Relaxed surfaces of Cu6WF6O6 (R-3)

Miller indices refer to the conventional cell with roughly a = 9.1 Å, c = 8.7 Å. A slab's termination, or an adsorbate's site, needn't be the most stable one. Unless it was free, the lattice is the bulk crystal's, which may come from another functional.

A (11-23) slab (30 Cu, 30 F, 30 O and 5 W atoms), relaxed in r2SCAN:
95
Lattice="6.1082 0 0 -1.2544 14.6841 0 0 0 26.5332" pbc="T T F"
F 1.56 12.303 7.32
O 4.033 5.662 7.519
F 2.959 9.89 7.591
Cu 3.357 11.725 7.926
O 3.717 13.543 7.947
Cu 1.908 14.088 7.876
F 3.293 1.251 8.046
O 0.709 4.844 8.445
F 0.509 1.142 8.485
Cu 0.564 2.963 8.512
Cu 2.557 8.603 8.835
W 5.024 5.409 8.892
O 4.911 3.382 8.975
F 0.6 9.591 9.228
O -0.574 7.073 9.333
O 4.621 11.277 9.269
F 0.255 13.439 9.322
Cu 0.422 11.501 9.356
Cu 4.531 14.247 9.455
Cu 2.147 5.098 9.63
F 2.073 7.006 9.603
Cu 3.916 1.968 9.706
F 2.1 3.176 9.914
F 2.69 14.633 10.191
O 2.122 11.814 10.26
O 3.868 5.27 10.376
Cu -0.492 8.544 10.466
O 3.232 9.225 10.465
W 3.797 11.075 11.011
F 0.401 0.473 11.285
Cu 1.735 13.428 11.337
O 4.389 2.184 11.543
O -0.728 10.185 11.54
O 4.328 12.722 11.55
Cu 0.23 2.361 11.734
F -0.056 4.247 11.816
F 4.758 7.514 11.875
Cu 2.961 8.095 12.02
Cu 4.192 4.678 12.131
F 1.149 8.571 12.168
Cu 0.939 10.485 12.364
F 2.412 5.247 12.455
F 0.713 12.385 12.538
O 2.845 10.677 12.636
O 3.049 0.059 12.745
O 1.868 2.552 12.755
Cu 4.433 14.12 12.78
W 3.6 1.816 13.266
O 5.332 1.08 13.776
O 4.151 3.574 13.786
Cu 1.513 4.197 13.751
O 3.098 7.641 13.894
F 5.23 5.932 13.992
F 3.534 13.07 14.075
Cu 5.005 7.832 14.166
F 4.795 9.746 14.361
Cu 1.754 13.639 14.401
Cu 2.983 10.222 14.51
F 1.186 10.803 14.655
F -0.106 14.07 14.716
Cu 0.863 1.272 14.798
O 2.811 1.449 14.989
O 1.616 5.595 14.98
O 0.564 8.132 14.989
F 0.691 3.16 15.244
Cu 4.209 4.889 15.193
W 2.147 7.242 15.519
O 2.712 9.092 16.065
Cu 0.328 9.773 16.064
O 2.079 13.046 16.155
F 3.255 3.684 16.34
O 3.822 6.503 16.27
F 5.1 0.456 16.619
Cu 3.284 1.666 16.827
F 3.875 11.31 16.925
Cu 3.8 13.218 16.9
Cu 1.414 4.072 17.075
F 5.69 4.878 17.209
Cu 5.522 6.817 17.175
O 0.413 11.242 17.198
O 1.322 7.041 17.261
F 5.343 8.726 17.302
O 2.293 0.249 17.559
W 0.924 12.907 17.639
Cu 3.387 9.715 17.695
Cu 0.53 0.669 18.016
F 0.585 2.489 18.041
O -0.869 13.471 18.085
F 3.907 2.385 18.485
O 2.227 4.776 18.584
Cu 2.586 6.594 18.605
Cu 4.037 4.232 18.653
F 2.982 8.429 18.94
O 1.915 12.652 19.012
F 4.384 6.018 19.209
